Relaxed structures from a DFT study of N on O's site in amorphous In-Ga-Zn oxide (In:Ga:Zn = 4:2:3)

They can include metastable forms and reference structures, such as a clean host or a free molecule. Learned potentials proposed many of the starting structures, and made any amorphous part.

A periodic cell (Ga16In32NO95Zn24, charge +1), relaxed in r2SCAN:
168
Lattice="12.9333 0 0 0 12.9333 0 0 0 12.9333" pbc="T T T"
O 10.401 9.714 0
In 5.24 7.767 0.056
Zn 3.608 1.902 0.218
Zn 2.915 4.789 0.208
O 1.986 0.775 0.523
Zn 9.931 1.436 0.45
Ga 11.358 8.215 0.493
Zn 8.442 9.613 0.636
O 0.208 8.699 0.655
O 1.402 5.814 0.775
O 5.168 0.831 0.851
Ga 6.889 1.471 0.908
In 11.612 11.458 0.908
O 9.861 12.529 1.07
O 6.956 3.246 1.19
O 8.839 5.679 1.294
Zn 5.444 4.403 1.404
Zn 1.874 7.598 1.382
O 6.804 8.473 1.355
In 3.594 10.255 1.429
O 3.697 3.476 1.488
O 0.182 2.614 1.556
O 3.749 8.128 1.64
O 11.72 4.998 1.835
O 9.816 2.631 2.042
O 10.553 7.783 2.095
Zn 7.5 6.881 2.249
Zn 1.102 0.938 2.251
Ga 11.57 3.178 2.271
O 12.608 12.66 2.321
Ga 10.322 6.024 2.412
O 8.347 10.465 2.352
O 7.327 0.496 2.464
Zn 0.574 5.406 2.506
Ga 8.761 12.284 2.505
Zn 5.405 12.749 2.468
O 5.303 10.829 2.59
In 8.168 3.974 2.699
O 11.375 10.296 2.716
O 6.489 5.368 2.824
Zn 0.22 9.136 2.798
O 2.029 10.146 2.849
Ga 6.75 9.529 2.993
O 0.935 7.256 3.154
In 3.134 3.471 3.486
In 9.805 9.137 3.63
Zn 4.008 7.884 3.672
O 7.944 8.083 3.717
O 2.047 1.665 3.777
O 9.613 5.285 3.943
O 11.667 2.671 4.029
O 1.296 4.392 3.986
O 3.726 5.892 3.973
O 5.079 3.214 4.086
In 12.175 11.802 4.124
O 9.634 12.782 4.062
O 5.08 0.122 4.406
O 5.51 8.952 4.379
Zn 6.241 1.729 4.532
In 9.855 1.878 4.463
O 7.973 2.818 4.488
Zn 0.502 2.668 4.686
In 5.508 5.101 4.706
O 12.83 9.765 4.729
In 1.852 6.339 4.944
O 7.573 10.658 4.852
O 10.759 7.703 4.962
In 1.93 10.175 4.983
In 5.477 11.035 5.179
O 1.103 12.282 5.16
In 2.992 0.428 5.265
O 2.878 8.26 5.289
Zn 6.879 7.919 5.429
N 8.862 10.069 5.411
Ga 10.249 6.002 5.569
O 3.504 11.304 5.733
O 6.773 6.065 5.887
Ga 12.122 8.542 5.894
In 9.457 11.956 6.048
O 11.43 12.466 5.961
O 3.364 2.261 6.163
O 11.559 4.959 6.331
O 0.484 7.327 6.253
O 6.372 1.877 6.526
O 0.17 2.031 6.535
O 9.769 2.158 6.586
Zn 7.988 3.023 6.629
O 2.031 4.956 6.681
Zn 1.745 3.012 7.125
O 9.319 6.641 7.103
In 0.209 12.844 7.071
Zn 2.617 8.326 7.248
In 9.182 8.807 7.249
Ga 4.798 2.606 7.273
O 6.975 8.643 7.254
O 11.298 9.366 7.311
O 1.453 10.003 7.29
O 5.595 11.408 7.346
O 4.821 4.48 7.35
In 11.486 3.134 7.457
Zn 6.476 0.199 7.641
In 0.199 5.842 7.649
O 8.36 12.667 7.587
O 2.255 0.187 7.653
Zn 6.537 5.602 7.723
In 3.141 11.238 7.901
Ga 5.797 9.712 8.115
O 7.647 4.071 8.188
Ga 3.273 5.124 8.155
Zn 9.468 1.063 8.347
O 3.98 9.346 8.296
O 2.285 6.838 8.408
O 4.966 1.267 8.641
O 0.181 4 8.637
Ga 10.014 5.946 8.699
O 2.742 3.143 8.81
O 11.667 6.78 8.798
In 12.875 9.782 8.752
O 12.581 11.849 8.831
O 10.246 4.136 8.893
O 11.158 1.573 9.126
O 8.87 9.239 9.243
O 6.047 6.545 9.282
In 2.837 1.133 9.458
O 8.085 1.601 9.758
Ga 7.923 3.502 9.907
O 5.975 9.633 9.96
O 3.095 11.674 10.016
O 3.362 5.346 10.072
In 7.412 7.926 10.055
O 9.079 6.576 10.16
O 1.596 8.997 10.233
In 1.448 4.185 10.31
Ga 2.37 7.156 10.284
In 11.945 0.02 10.487
O 11.87 9.253 10.548
In 5.745 1.454 10.601
In 10.905 3.144 10.625
Zn 12.052 7.275 10.572
O 1.002 0.963 10.693
O 6.21 3.509 10.713
In 3.642 9.76 10.748
O 9.903 12.163 10.661
In 9.934 10.065 10.808
In 5.327 5.448 10.894
O 0.844 6.272 10.884
O 6.689 12.449 10.874
Ga 8.417 0.216 11.026
O 3.856 1.091 11.314
O 3.825 7.758 11.318
O 9.06 3.905 11.352
Ga 6.415 10.715 11.412
O 12.55 3.931 11.58
O 8.007 9.902 11.773
O 6.961 6.852 11.899
Zn 0.617 9.699 11.87
In 2.053 12.384 11.854
O 11.356 1.513 12.027
O 2.265 3.345 12.027
In 8.927 5.849 12.117
O 12.791 11.62 12.075
O 11.122 6.729 12.314
O 8.158 1.203 12.539
In 0.527 2.184 12.503
O 5.083 10.022 12.493
Zn 12.765 5.559 12.607
O 2.451 10.482 12.597
O 4.714 5.612 12.928

A periodic cell (Ga16In32NO95Zn24, charge +1), relaxed in HSE06:
168
Lattice="12.9333 0 0 0 12.9333 0 0 0 12.9333" pbc="T T T"
In 5.256 7.785 0.014
O 10.403 9.715 0.013
Zn 3.611 1.884 0.206
Zn 2.921 4.785 0.186
Zn 9.93 1.419 0.438
O 1.981 0.779 0.5
Ga 11.343 8.213 0.511
O 0.192 8.694 0.68
Zn 8.431 9.672 0.654
O 1.404 5.804 0.771
O 5.168 0.829 0.852
Ga 6.887 1.453 0.893
In 11.614 11.428 0.948
O 6.962 3.226 1.172
O 9.916 12.549 1.155
Zn 5.462 4.401 1.348
O 8.847 5.678 1.271
O 6.814 8.483 1.332
Zn 1.893 7.577 1.379
In 3.588 10.237 1.425
O 0.141 2.565 1.538
O 3.71 3.48 1.47
O 3.768 8.127 1.605
O 11.731 5 1.862
O 9.815 2.652 2.017
O 10.523 7.781 2.099
Zn 1.099 0.922 2.229
Zn 7.516 6.893 2.233
Ga 11.561 3.182 2.265
O 12.695 12.551 2.343
Ga 10.318 6.02 2.403
O 8.337 10.486 2.396
O 7.322 0.499 2.457
Zn 0.589 5.412 2.514
O 5.306 10.814 2.499
Ga 8.76 12.301 2.536
Zn 5.419 12.724 2.455
In 8.176 3.965 2.663
O 6.507 5.359 2.778
Zn 0.253 9.116 2.821
O 11.367 10.273 2.765
O 2.085 10.097 2.897
Ga 6.73 9.535 2.973
O 0.98 7.243 3.163
In 3.135 3.435 3.45
Zn 3.99 7.927 3.673
O 7.913 8.096 3.713
In 9.781 9.131 3.654
O 2.054 1.643 3.764
O 9.605 5.298 3.934
O 11.661 2.656 4.014
O 1.335 4.377 3.976
O 3.735 5.939 3.954
O 5.05 3.224 4.116
In 12.235 11.751 4.146
O 9.562 12.83 4.114
O 5.084 0.093 4.4
O 5.494 9.018 4.376
Zn 6.236 1.734 4.52
In 9.849 1.904 4.474
O 7.976 2.837 4.464
In 5.511 5.129 4.627
Zn 0.501 2.661 4.67
O 12.885 9.746 4.748
O 10.777 7.705 4.947
O 7.581 10.607 4.924
In 1.886 6.331 4.957
In 1.972 10.159 5.023
In 5.501 11.05 5.232
O 1.134 12.267 5.196
In 3.002 0.407 5.252
O 2.896 8.254 5.338
Zn 6.856 7.962 5.446
N 8.867 10.067 5.443
Ga 10.251 6.015 5.556
O 3.521 11.309 5.786
O 6.675 6.106 5.876
Ga 12.137 8.527 5.89
O 11.454 12.42 5.944
In 9.475 11.954 6.046
O 3.351 2.208 6.18
O 0.477 7.289 6.224
O 11.535 4.958 6.338
O 6.377 1.862 6.512
O 0.163 2.036 6.528
O 9.78 2.168 6.582
Zn 7.989 3.01 6.621
O 2.03 4.95 6.685
Zn 1.746 3.001 7.127
O 9.328 6.66 7.088
In 0.205 12.862 7.075
Ga 4.799 2.579 7.251
Zn 2.656 8.335 7.296
O 6.988 8.649 7.29
In 9.197 8.82 7.275
O 11.317 9.342 7.311
O 1.46 9.986 7.329
O 4.795 4.432 7.395
O 5.64 11.411 7.358
In 11.488 3.141 7.462
In 0.191 5.84 7.635
O 8.398 12.672 7.581
O 2.224 0.182 7.716
Zn 6.509 0.2 7.66
Zn 6.49 5.558 7.695
In 3.103 11.248 7.944
Ga 5.814 9.736 8.144
O 7.658 4.077 8.168
Ga 3.253 5.096 8.172
O 3.994 9.395 8.35
Zn 9.487 1.072 8.357
O 2.285 6.829 8.414
O 4.958 1.27 8.626
O 0.168 4.021 8.63
Ga 10.016 5.928 8.671
O 2.692 3.142 8.833
O 11.663 6.757 8.794
In 12.855 9.803 8.757
O 12.564 11.862 8.824
O 10.239 4.121 8.891
O 11.181 1.587 9.124
O 6.022 6.51 9.265
O 8.907 9.191 9.287
In 2.822 1.149 9.485
O 8.1 1.618 9.755
Ga 7.94 3.518 9.888
In 7.409 7.868 9.974
O 6.068 9.604 9.961
O 3.341 5.339 10.081
O 9.055 6.521 10.127
O 3.07 11.668 10.061
In 1.416 4.199 10.308
Ga 2.357 7.154 10.283
O 1.574 8.995 10.252
In 11.936 0.028 10.485
O 11.848 9.271 10.541
In 5.739 1.489 10.56
In 10.896 3.142 10.623
Zn 12.031 7.29 10.558
O 9.904 12.189 10.614
O 0.989 0.948 10.71
O 6.227 3.524 10.694
In 3.599 9.763 10.781
In 9.923 10.103 10.829
O 6.647 12.487 10.795
In 5.309 5.434 10.868
O 0.83 6.278 10.881
Ga 8.389 0.196 11
O 3.873 1.139 11.292
O 9.063 3.912 11.345
O 3.81 7.765 11.308
Ga 6.399 10.752 11.379
O 12.53 3.932 11.573
O 8.051 10.202 11.846
O 6.983 6.897 11.87
Zn 0.585 9.692 11.884
In 1.998 12.366 11.867
O 11.353 1.518 12.012
O 2.23 3.357 12.014
In 8.921 5.853 12.097
O 12.764 11.615 12.093
O 11.114 6.743 12.313
O 5.071 10.022 12.436
O 8.16 1.135 12.544
In 0.518 2.191 12.49
Zn 12.766 5.568 12.593
O 2.433 10.489 12.628
O 4.731 5.62 12.89

A periodic cell (Ga16In32NO95Zn24, net moment 1 μB), relaxed in r2SCAN:
168
Lattice="12.9333 0 0 0 12.9333 0 0 0 12.9333" pbc="T T T"
In 5.158 7.735 0.022
Zn 3.574 1.939 0.163
Zn 2.89 4.769 0.255
O 2.005 0.734 0.542
Ga 11.348 8.22 0.477
O 5.194 0.891 0.645
Zn 9.905 1.202 0.551
O 0.213 8.657 0.648
Zn 8.808 10.603 0.676
Ga 6.912 1.513 0.82
O 1.36 5.782 0.773
In 11.652 11.502 0.993
O 6.988 3.288 1.091
O 8.845 5.655 1.291
O 9.683 12.315 1.264
Zn 5.451 4.402 1.409
Zn 1.823 7.57 1.389
O 6.554 8.285 1.425
In 3.478 10.252 1.403
O 3.709 3.458 1.524
O 0.183 2.591 1.552
O 3.668 8.145 1.634
O 11.726 4.976 1.797
O 9.824 2.557 2.009
O 10.563 7.751 2.068
Zn 1.071 0.903 2.25
Ga 11.555 3.151 2.229
Zn 7.518 6.861 2.26
Zn 5.257 12.838 2.293
Ga 10.331 5.997 2.403
O 5.23 10.896 2.373
O 12.528 12.7 2.426
O 7.208 0.659 2.474
Zn 0.568 5.383 2.528
O 8.21 10.474 2.491
In 8.189 3.912 2.671
O 11.381 10.248 2.735
O 6.536 5.311 2.829
Zn 0.2 9.116 2.834
Ga 6.609 9.518 2.772
O 1.96 10.178 2.856
Ga 8.424 12.293 2.966
O 0.927 7.236 3.173
In 3.168 3.382 3.534
In 9.841 9.033 3.64
Zn 4.061 7.975 3.678
O 7.955 8.101 3.715
O 1.951 1.675 3.774
O 9.618 5.221 3.917
O 11.657 2.781 4.021
O 1.364 4.401 3.99
O 3.795 5.993 3.957
O 9.845 12.811 4.04
O 5.115 3.225 4.136
O 4.796 0.274 4.157
In 12.011 11.773 4.217
Zn 6.268 1.635 4.413
O 5.599 9.182 4.354
In 9.914 1.888 4.513
O 8.013 2.782 4.482
Zn 0.475 2.722 4.7
In 5.539 5.13 4.689
O 7.424 11.96 4.691
O 12.814 9.733 4.77
In 1.93 6.34 4.935
O 10.928 7.503 4.859
In 1.906 10.192 5.001
In 5.494 11.295 5.011
In 2.869 0.429 5.234
O 1.002 12.254 5.171
O 2.934 8.304 5.281
Zn 6.943 8.041 5.413
Ga 10.301 5.899 5.543
N 9.486 9.855 5.603
O 3.516 11.349 5.653
O 6.645 6.221 5.915
Ga 12.172 8.432 5.87
In 9.182 11.9 5.967
O 3.31 2.263 6.118
O 11.29 12.321 6.122
O 0.568 7.259 6.256
O 6.35 1.789 6.438
O 11.567 4.849 6.363
O 0.14 1.98 6.524
O 9.76 2.091 6.624
Zn 7.965 2.931 6.606
O 2.04 4.918 6.689
Zn 1.709 2.982 7.131
O 9.364 6.537 7.08
In 0.136 12.778 7.087
Ga 4.795 2.554 7.175
O 7.168 8.803 7.192
O 4.818 4.418 7.327
Zn 2.738 8.323 7.252
O 1.581 9.993 7.28
O 5.57 11.433 7.286
In 9.399 8.685 7.389
O 11.521 9.1 7.444
In 11.485 3.045 7.52
O 2.223 0.156 7.601
In 0.2 5.785 7.632
Zn 6.507 0.187 7.651
Zn 6.511 5.542 7.69
O 8.349 12.55 7.711
In 3.259 11.259 7.827
O 7.634 4.032 8.131
Ga 5.91 9.77 8.072
Ga 3.284 5.073 8.154
Zn 9.53 0.933 8.349
O 4.095 9.358 8.327
O 2.366 6.826 8.392
O 4.95 1.258 8.588
O 0.181 3.948 8.635
Ga 9.986 5.779 8.682
O 2.713 3.112 8.813
In 0.1 9.736 8.782
O 10.172 3.97 8.941
O 11.633 6.581 8.852
O 12.658 11.781 8.889
O 11.198 1.492 9.165
O 5.963 6.501 9.226
In 2.805 1.095 9.39
O 8.992 9.034 9.375
O 8.139 1.59 9.728
Ga 7.972 3.48 9.861
O 6.189 9.613 9.901
In 7.387 7.801 9.993
O 3.104 11.655 9.957
O 3.348 5.282 10.078
O 8.937 6.335 10.086
O 1.627 8.953 10.221
In 1.432 4.134 10.32
Ga 2.381 7.098 10.267
In 11.971 12.888 10.52
In 5.695 1.444 10.566
Zn 12.052 7.25 10.55
O 11.927 9.22 10.569
O 9.921 12.147 10.621
O 0.995 0.952 10.694
In 10.851 3.021 10.71
O 6.23 3.475 10.667
In 3.657 9.734 10.674
In 9.986 10.056 10.838
O 6.637 12.458 10.761
Ga 8.388 0.162 10.948
In 5.321 5.397 10.882
O 0.845 6.23 10.87
O 3.789 1.074 11.252
O 3.838 7.724 11.264
O 9.032 3.832 11.398
Ga 6.444 10.713 11.383
O 12.519 3.874 11.583
In 2.106 12.392 11.818
O 6.929 6.81 11.863
Zn 0.605 9.695 11.887
O 8.108 10.25 11.918
O 11.345 1.41 12.117
O 2.249 3.319 12.063
In 8.889 5.796 12.117
O 12.817 11.633 12.134
O 11.082 6.739 12.285
O 5.068 9.992 12.361
O 8.196 1.06 12.531
In 0.514 2.135 12.513
O 2.436 10.469 12.538
Zn 12.717 5.524 12.603
O 4.683 5.572 12.915
O 10.545 9.813 12.931

A periodic cell (Ga16In32NO95Zn24, net moment 1 μB), relaxed in HSE06:
168
Lattice="12.9333 0 0 0 12.9333 0 0 0 12.9333" pbc="T T T"
Zn 3.561 1.931 0.167
Zn 2.893 4.769 0.237
O 1.99 0.74 0.535
Zn 9.905 1.204 0.544
Ga 11.344 8.221 0.487
O 5.197 0.908 0.644
O 0.206 8.667 0.661
Zn 8.82 10.633 0.672
Ga 6.916 1.507 0.822
O 1.359 5.771 0.774
In 11.652 11.482 1.013
O 6.997 3.276 1.103
O 8.849 5.658 1.278
O 9.713 12.321 1.274
Zn 5.465 4.404 1.376
Zn 1.812 7.56 1.382
O 6.517 8.273 1.425
In 3.438 10.245 1.419
O 0.14 2.553 1.534
O 3.715 3.47 1.516
O 3.654 8.154 1.607
O 11.726 4.97 1.829
O 9.817 2.574 1.996
O 10.559 7.745 2.073
Zn 1.056 0.898 2.245
Ga 11.542 3.151 2.235
Zn 7.516 6.867 2.25
O 5.206 10.892 2.296
Zn 5.271 12.825 2.288
Ga 10.326 5.992 2.398
O 12.568 12.632 2.445
O 7.205 0.642 2.465
Zn 0.568 5.393 2.536
O 8.183 10.489 2.473
In 8.194 3.909 2.669
Ga 6.583 9.54 2.737
O 6.546 5.301 2.816
O 11.369 10.233 2.761
Zn 0.208 9.111 2.858
O 1.973 10.163 2.896
Ga 8.413 12.29 2.983
O 0.943 7.232 3.18
In 3.155 3.369 3.504
In 9.835 9.018 3.648
Zn 4.042 8.009 3.675
O 7.952 8.109 3.702
O 1.956 1.669 3.773
O 9.615 5.232 3.917
O 11.649 2.748 4.015
O 1.383 4.397 3.986
O 3.795 6.034 3.953
O 9.829 12.823 4.051
O 4.801 0.261 4.162
O 5.072 3.245 4.164
In 12.028 11.752 4.231
O 5.593 9.222 4.329
Zn 6.239 1.659 4.433
In 9.904 1.888 4.526
O 8.012 2.779 4.471
In 5.527 5.153 4.644
Zn 0.47 2.721 4.697
O 7.425 11.94 4.697
O 12.832 9.735 4.789
In 1.945 6.345 4.938
O 10.931 7.512 4.868
In 1.916 10.196 5.033
In 5.502 11.304 5.046
In 2.872 0.423 5.232
O 1.015 12.253 5.194
O 2.933 8.314 5.3
Zn 6.932 8.048 5.395
Ga 10.31 5.905 5.541
N 9.497 9.852 5.607
O 3.521 11.36 5.676
O 6.58 6.234 5.91
Ga 12.183 8.43 5.877
In 9.192 11.89 5.956
O 11.3 12.315 6.108
O 3.307 2.22 6.157
O 0.565 7.238 6.239
O 11.57 4.848 6.353
O 6.345 1.797 6.454
O 0.142 1.987 6.528
O 9.773 2.112 6.621
Zn 7.967 2.919 6.623
O 2.053 4.923 6.691
Zn 1.715 2.985 7.147
O 9.382 6.545 7.083
In 0.133 12.79 7.088
Ga 4.785 2.54 7.202
O 7.183 8.829 7.157
Zn 2.764 8.336 7.274
O 1.591 9.99 7.305
O 5.58 11.433 7.289
O 4.811 4.391 7.377
In 9.411 8.687 7.39
O 11.534 9.095 7.447
In 11.497 3.056 7.521
O 2.205 0.14 7.639
In 0.199 5.782 7.616
Zn 6.518 0.184 7.658
Zn 6.499 5.52 7.679
O 8.369 12.567 7.68
In 3.255 11.263 7.848
O 7.651 4.032 8.148
Ga 5.928 9.771 8.066
Ga 3.279 5.072 8.161
Zn 9.549 0.941 8.344
O 2.382 6.827 8.393
O 4.112 9.383 8.352
O 4.949 1.245 8.606
O 0.203 3.96 8.618
Ga 10.004 5.784 8.687
O 2.701 3.098 8.84
O 11.655 6.577 8.844
In 0.09 9.756 8.785
O 10.213 3.984 8.934
O 12.639 11.792 8.88
O 11.215 1.501 9.162
O 6.005 6.478 9.24
In 2.782 1.092 9.402
O 9.02 9.02 9.372
O 8.167 1.584 9.727
Ga 7.944 3.454 9.871
O 6.274 9.601 9.866
In 7.416 7.785 9.994
O 3.083 11.646 9.974
O 3.351 5.28 10.077
O 8.986 6.358 10.105
O 1.607 8.956 10.228
In 1.426 4.14 10.316
Ga 2.375 7.1 10.261
Zn 12.045 7.261 10.544
In 11.964 12.89 10.52
In 5.66 1.421 10.579
O 11.917 9.234 10.562
O 9.921 12.149 10.605
O 0.982 0.939 10.708
In 10.844 3.021 10.696
O 6.211 3.444 10.677
In 3.618 9.74 10.693
In 9.983 10.065 10.835
O 6.633 12.468 10.751
Ga 8.386 0.159 10.947
In 5.323 5.385 10.867
O 0.849 6.225 10.864
O 3.766 1.062 11.251
O 3.819 7.732 11.259
Ga 6.455 10.704 11.342
O 9.028 3.842 11.373
O 12.513 3.868 11.565
In 2.089 12.396 11.827
O 6.944 6.809 11.857
Zn 0.583 9.707 11.893
O 8.12 10.305 11.909
O 11.335 1.42 12.094
O 2.228 3.322 12.056
In 8.888 5.791 12.112
O 12.8 11.638 12.147
O 11.1 6.743 12.294
O 5.077 9.971 12.293
O 8.193 1.044 12.533
In 0.501 2.139 12.5
Zn 12.729 5.523 12.583
O 2.434 10.491 12.555
O 4.692 5.576 12.886
In 5.152 7.746 12.93
O 10.545 9.809 12.93

A periodic cell (Ga16In32NO95Zn24, charge -1), relaxed in r2SCAN:
168
Lattice="12.9333 0 0 0 12.9333 0 0 0 12.9333" pbc="T T T"
In 5.151 7.727 0.004
O 10.526 9.806 0.028
Zn 3.564 1.946 0.166
Zn 2.886 4.763 0.299
O 1.997 0.742 0.545
Zn 9.896 1.2 0.526
Ga 11.343 8.214 0.498
O 5.188 0.889 0.609
O 0.209 8.66 0.673
Zn 8.797 10.611 0.726
Ga 6.907 1.518 0.766
O 1.361 5.796 0.787
In 11.641 11.493 1.016
O 6.993 3.288 1.058
O 8.875 5.638 1.236
O 6.567 8.319 1.35
O 9.689 12.331 1.267
Zn 5.445 4.375 1.413
Zn 1.847 7.577 1.43
In 3.506 10.249 1.399
O 0.161 2.577 1.555
O 3.706 3.447 1.571
O 3.696 8.144 1.655
O 11.735 4.968 1.819
O 9.819 2.557 1.972
Zn 7.524 6.838 2.121
O 10.594 7.751 2.101
Ga 11.537 3.144 2.238
Zn 1.064 0.904 2.257
Zn 5.25 12.846 2.266
O 7.198 0.679 2.419
Ga 10.327 5.998 2.393
O 12.544 12.673 2.442
Zn 0.576 5.378 2.546
O 8.182 10.519 2.531
O 5.222 10.898 2.452
In 8.201 3.884 2.655
O 6.563 5.302 2.774
Zn 0.179 9.106 2.838
Ga 6.665 9.444 2.797
O 1.96 10.169 2.841
O 11.343 10.239 2.766
Ga 8.395 12.331 2.977
O 0.939 7.229 3.194
In 3.226 3.36 3.618
O 7.956 8.034 3.563
Zn 4.141 7.999 3.739
In 9.821 9.013 3.731
O 1.94 1.688 3.776
O 9.631 5.212 3.909
O 11.644 2.73 4.022
O 1.401 4.404 4.003
O 3.842 6.027 3.982
O 4.747 0.324 4.114
O 9.844 12.749 4.053
O 5.187 3.273 4.185
In 11.982 11.754 4.228
Zn 6.294 1.599 4.424
O 5.686 9.186 4.41
O 8.044 2.755 4.471
In 9.919 1.813 4.562
Zn 0.47 2.745 4.696
In 5.631 5.211 4.663
O 7.353 12.181 4.698
O 12.824 9.724 4.768
In 1.966 6.351 4.939
O 10.978 7.489 4.867
In 5.481 11.309 4.923
In 1.911 10.204 4.981
In 2.844 0.437 5.234
O 0.977 12.254 5.168
O 2.951 8.332 5.288
Ga 10.328 5.89 5.535
Zn 7.251 8.221 5.497
N 8.978 9.625 5.604
O 3.519 11.37 5.633
O 6.716 6.339 5.881
Ga 12.2 8.431 5.886
In 9.101 11.681 5.939
O 3.31 2.291 6.085
O 11.234 12.233 6.146
O 11.613 4.841 6.341
O 0.611 7.273 6.276
O 6.358 1.795 6.446
O 0.144 1.974 6.518
O 9.772 2.109 6.64
Zn 7.971 2.937 6.599
O 2.062 4.93 6.703
Zn 1.712 2.995 7.136
O 9.411 6.535 7.07
In 0.101 12.762 7.075
Ga 4.798 2.566 7.158
O 4.834 4.426 7.32
Zn 2.72 8.338 7.256
O 1.577 10.016 7.268
O 5.586 11.391 7.259
In 9.457 8.714 7.429
In 11.502 3.048 7.52
O 7.092 8.562 7.545
O 11.568 9.099 7.465
O 2.209 0.164 7.572
Zn 6.524 0.159 7.597
Zn 6.529 5.594 7.627
In 0.217 5.788 7.635
O 8.361 12.513 7.67
In 3.258 11.274 7.808
O 7.643 4.061 8.106
Ga 5.875 9.764 8.118
Ga 3.318 5.094 8.164
Zn 9.555 0.883 8.298
O 2.392 6.837 8.404
O 4.054 9.38 8.36
O 4.927 1.235 8.552
O 0.205 3.944 8.631
Ga 9.996 5.778 8.671
O 2.729 3.106 8.813
In 0.123 9.748 8.805
O 10.195 3.974 8.927
O 11.65 6.568 8.865
O 12.677 11.791 8.897
O 11.204 1.486 9.147
O 5.897 6.425 9.212
In 2.786 1.084 9.375
O 9.028 9.041 9.422
O 8.156 1.578 9.678
Ga 7.962 3.463 9.823
In 7.337 7.797 9.827
O 3.078 11.675 9.948
O 8.906 6.343 10.032
O 6.109 9.629 9.976
O 3.34 5.277 10.095
O 1.63 8.96 10.229
In 1.446 4.134 10.326
Ga 2.386 7.105 10.278
In 5.668 1.423 10.53
In 11.966 12.895 10.519
O 6.226 3.439 10.646
Zn 12.058 7.27 10.554
O 11.938 9.237 10.598
O 9.926 12.155 10.593
O 0.985 0.963 10.698
In 10.844 3.023 10.697
In 3.661 9.757 10.676
O 6.618 12.464 10.738
Ga 8.378 0.153 10.909
In 5.33 5.361 10.891
O 0.848 6.236 10.876
In 9.986 10.07 10.879
O 3.767 1.084 11.241
O 3.823 7.748 11.283
O 9.018 3.844 11.358
Ga 6.425 10.733 11.431
O 12.518 3.881 11.576
O 6.911 6.817 11.802
In 2.095 12.401 11.823
Zn 0.602 9.703 11.911
O 8.111 10.37 11.948
O 11.339 1.422 12.101
O 2.245 3.326 12.088
In 8.866 5.82 12.06
O 12.798 11.646 12.148
O 11.086 6.748 12.28
O 5.031 10.047 12.416
O 8.198 1.061 12.488
In 0.502 2.142 12.515
O 2.418 10.48 12.545
Zn 12.725 5.533 12.602
O 4.68 5.554 12.917
